Relaxed structures from a DFT study of the reaction H* + H* → H2(g) (recombinative desorption) at the two atoms of one dimer (Si-H and Si-H) on otherwise clean Ge(001)-2×1, with its top layer of Si

They can include metastable forms and reference structures, such as a clean host or a free molecule. Learned potentials proposed many of the starting structures, and made any amorphous part.

A slab (Ge96H34Si16), relaxed in r2SCAN+rVV10 with the first 64 atoms held:
146
Lattice="16.001 0 0 0 16.001 0 0 0 22.5" pbc="T T F"
H 2 0.829 6
H 6 0.829 6
H 10.001 0.829 6
H 14.001 0.829 6
H 2 3.171 6
H 6 3.171 6
H 10.001 3.171 6
H 14.001 3.171 6
H 2 4.829 6
H 6 4.829 6
H 10.001 4.829 6
H 14.001 4.829 6
H 2 7.171 6
H 6 7.171 6
H 10.001 7.171 6
H 14.001 7.171 6
H 2 8.83 6
H 6 8.83 6
H 10.001 8.83 6
H 14.001 8.83 6
H 2 11.172 6
H 6 11.172 6
H 10.001 11.172 6
H 14.001 11.172 6
H 2 12.83 6
H 6 12.83 6
H 10.001 12.83 6
H 14.001 12.83 6
H 2 15.172 6
H 6 15.172 6
H 10.001 15.172 6
H 14.001 15.172 6
Ge 2 2 7
Ge 6 2 7
Ge 10.001 2 7
Ge 14.001 2 7
Ge 2 6 7
Ge 6 6 7
Ge 10.001 6 7
Ge 14.001 6 7
Ge 2 10.001 7
Ge 6 10.001 7
Ge 10.001 10.001 7
Ge 14.001 10.001 7
Ge 2 14.001 7
Ge 6 14.001 7
Ge 10.001 14.001 7
Ge 14.001 14.001 7
Ge 0 2 8.414
Ge 4 2 8.414
Ge 8.001 2 8.414
Ge 12.001 2 8.414
Ge 0 6 8.414
Ge 4 6 8.414
Ge 8.001 6 8.414
Ge 12.001 6 8.414
Ge 0 10.001 8.414
Ge 4 10.001 8.414
Ge 8.001 10.001 8.414
Ge 12.001 10.001 8.414
Ge 0 14.001 8.414
Ge 4 14.001 8.414
Ge 8.001 14.001 8.414
Ge 12.001 14.001 8.414
Ge 4.077 0 9.82
Ge 7.988 0 9.825
Ge 12.075 0 9.82
Ge 15.986 0 9.828
Ge 4.019 4 9.827
Ge 7.935 4.002 9.828
Ge 12.013 3.999 9.828
Ge 15.93 3.999 9.818
Ge 4.075 8.001 9.82
Ge 7.977 8.001 9.819
Ge 12.068 8.001 9.815
Ge 15.989 8.001 9.825
Ge 4.019 12.001 9.827
Ge 7.935 11.999 9.828
Ge 12.014 12.001 9.828
Ge 15.929 12.002 9.818
Ge 2.043 0.001 11.121
Ge 10.043 0 11.122
Ge 1.961 4 11.119
Ge 9.969 4.006 11.142
Ge 2.042 8.001 11.122
Ge 10.03 8.001 11.107
Ge 1.961 12 11.119
Ge 9.969 11.994 11.141
Ge 13.97 3.994 11.346
Ge 14.029 8.001 11.341
Ge 13.97 12.008 11.346
Ge 6.035 0 11.353
Ge 14.032 0 11.356
Ge 5.971 4.005 11.356
Ge 6.029 8.001 11.353
Ge 5.971 11.996 11.356
Ge 2.001 2.001 12.494
Ge 10.002 1.994 12.504
Ge 2 5.998 12.493
Ge 9.967 6.017 12.487
Ge 2 10.002 12.495
Ge 9.968 9.985 12.488
Ge 2.001 14 12.491
Ge 10.002 14.006 12.5
Ge 5.998 2 12.829
Ge 13.999 2 12.835
Ge 6.007 6.002 12.836
Ge 14.009 5.998 12.812
Ge 6.008 9.999 12.835
Ge 14.009 10.004 12.811
Ge 5.998 14.001 12.83
Ge 13.999 14.002 12.836
Ge 3.873 1.898 14.138
Ge 0.127 2.103 14.137
Ge 8.121 2.095 14.141
Ge 0.126 5.895 14.135
Ge 8.144 5.958 14.121
Ge 11.87 6.038 14.085
Ge 3.874 6.104 14.133
Ge 3.876 9.897 14.134
Ge 8.144 10.043 14.122
Ge 11.87 9.962 14.087
Ge 0.125 10.107 14.136
Ge 0.129 13.898 14.135
Ge 8.123 13.907 14.138
Ge 3.871 14.103 14.137
Ge 11.872 14.117 14.148
Ge 11.874 1.883 14.15
Si 10.927 3.972 14.845
Si 1.035 8.001 14.846
Si 10.926 12.028 14.845
Si 1.042 0 14.851
Si 9.04 0 14.869
Si 2.961 4.002 14.854
Si 2.962 11.998 14.854
Si 8.741 8 15.286
Si 11.144 8 15.303
Si 8.715 4.024 15.516
Si 8.715 11.978 15.517
Si 3.264 0 15.57
Si 11.266 0 15.59
Si 0.735 3.999 15.569
Si 3.257 8 15.562
Si 0.735 12.003 15.569
H 8.273 7.999 16.703
H 11.69 8 16.689

A slab (Ge96H34Si16), relaxed in r2SCAN+rVV10 with the first 64 atoms held:
146
Lattice="16.001 0 0 0 16.001 0 0 0 25" pbc="T T F"
H 2 0.829 6
H 6 0.829 6
H 10.001 0.829 6
H 14.001 0.829 6
H 2 3.171 6
H 6 3.171 6
H 10.001 3.171 6
H 14.001 3.171 6
H 2 4.829 6
H 6 4.829 6
H 10.001 4.829 6
H 14.001 4.829 6
H 2 7.171 6
H 6 7.171 6
H 10.001 7.171 6
H 14.001 7.171 6
H 2 8.83 6
H 6 8.83 6
H 10.001 8.83 6
H 14.001 8.83 6
H 2 11.172 6
H 6 11.172 6
H 10.001 11.172 6
H 14.001 11.172 6
H 2 12.83 6
H 6 12.83 6
H 10.001 12.83 6
H 14.001 12.83 6
H 2 15.172 6
H 6 15.172 6
H 10.001 15.172 6
H 14.001 15.172 6
Ge 2 2 7
Ge 6 2 7
Ge 10.001 2 7
Ge 14.001 2 7
Ge 2 6 7
Ge 6 6 7
Ge 10.001 6 7
Ge 14.001 6 7
Ge 2 10.001 7
Ge 6 10.001 7
Ge 10.001 10.001 7
Ge 14.001 10.001 7
Ge 2 14.001 7
Ge 6 14.001 7
Ge 10.001 14.001 7
Ge 14.001 14.001 7
Ge 0 2 8.414
Ge 4 2 8.414
Ge 8.001 2 8.414
Ge 12.001 2 8.414
Ge 0 6 8.414
Ge 4 6 8.414
Ge 8.001 6 8.414
Ge 12.001 6 8.414
Ge 0 10.001 8.414
Ge 4 10.001 8.414
Ge 8.001 10.001 8.414
Ge 12.001 10.001 8.414
Ge 0 14.001 8.414
Ge 4 14.001 8.414
Ge 8.001 14.001 8.414
Ge 12.001 14.001 8.414
Ge 4.076 0 9.82
Ge 7.987 0 9.826
Ge 12.076 0 9.82
Ge 15.986 0 9.828
Ge 4.018 4 9.827
Ge 7.934 4.002 9.828
Ge 12.013 3.999 9.828
Ge 15.929 3.999 9.818
Ge 4.074 8 9.819
Ge 7.977 8.001 9.819
Ge 12.068 8.001 9.816
Ge 15.989 8.001 9.825
Ge 4.018 12.001 9.827
Ge 7.934 11.999 9.828
Ge 12.013 12.001 9.828
Ge 15.929 12.002 9.818
Ge 2.043 0 11.121
Ge 10.042 0.001 11.121
Ge 1.96 3.999 11.12
Ge 9.968 4.007 11.142
Ge 2.042 8.002 11.122
Ge 10.03 8.001 11.106
Ge 1.96 12.002 11.119
Ge 9.968 11.993 11.141
Ge 13.969 3.994 11.346
Ge 14.029 8.001 11.342
Ge 13.969 12.008 11.346
Ge 6.034 0 11.353
Ge 14.033 0 11.356
Ge 5.97 4.005 11.356
Ge 6.028 8.001 11.353
Ge 5.97 11.996 11.356
Ge 1.999 2 12.495
Ge 10.001 1.995 12.503
Ge 1.998 5.999 12.492
Ge 9.966 6.017 12.488
Ge 1.997 10.003 12.495
Ge 9.967 9.985 12.488
Ge 1.997 14.001 12.493
Ge 10.002 14.006 12.499
Ge 5.995 2 12.83
Ge 13.998 2 12.835
Ge 6.007 6.002 12.836
Ge 14.008 5.998 12.812
Ge 6.006 9.999 12.835
Ge 14.009 10.004 12.812
Ge 5.995 14.001 12.83
Ge 13.999 14.002 12.837
Ge 3.87 1.897 14.139
Ge 11.873 1.884 14.149
Ge 0.126 2.102 14.138
Ge 8.12 2.095 14.14
Ge 0.125 5.895 14.135
Ge 8.143 5.957 14.122
Ge 11.869 6.039 14.086
Ge 3.873 6.102 14.132
Ge 3.874 9.898 14.133
Ge 8.143 10.042 14.121
Ge 11.87 9.962 14.087
Ge 0.124 10.11 14.138
Ge 0.128 13.895 14.139
Ge 8.121 13.907 14.136
Ge 3.868 14.105 14.138
Ge 11.872 14.117 14.147
Si 10.923 3.972 14.841
Si 1.031 8.002 14.85
Si 2.955 11.999 14.849
Si 10.923 12.028 14.843
Si 1.038 -0.001 14.855
Si 9.038 0 14.867
Si 2.959 4.001 14.855
Si 8.739 8 15.286
Si 11.142 8 15.303
Si 8.713 4.024 15.519
Si 8.712 11.978 15.514
Si 3.262 0 15.572
Si 11.264 -0.001 15.586
Si 0.733 4 15.569
Si 3.254 8 15.557
Si 0.732 12.001 15.58
H 8.273 7.999 16.703
H 11.687 8 16.691
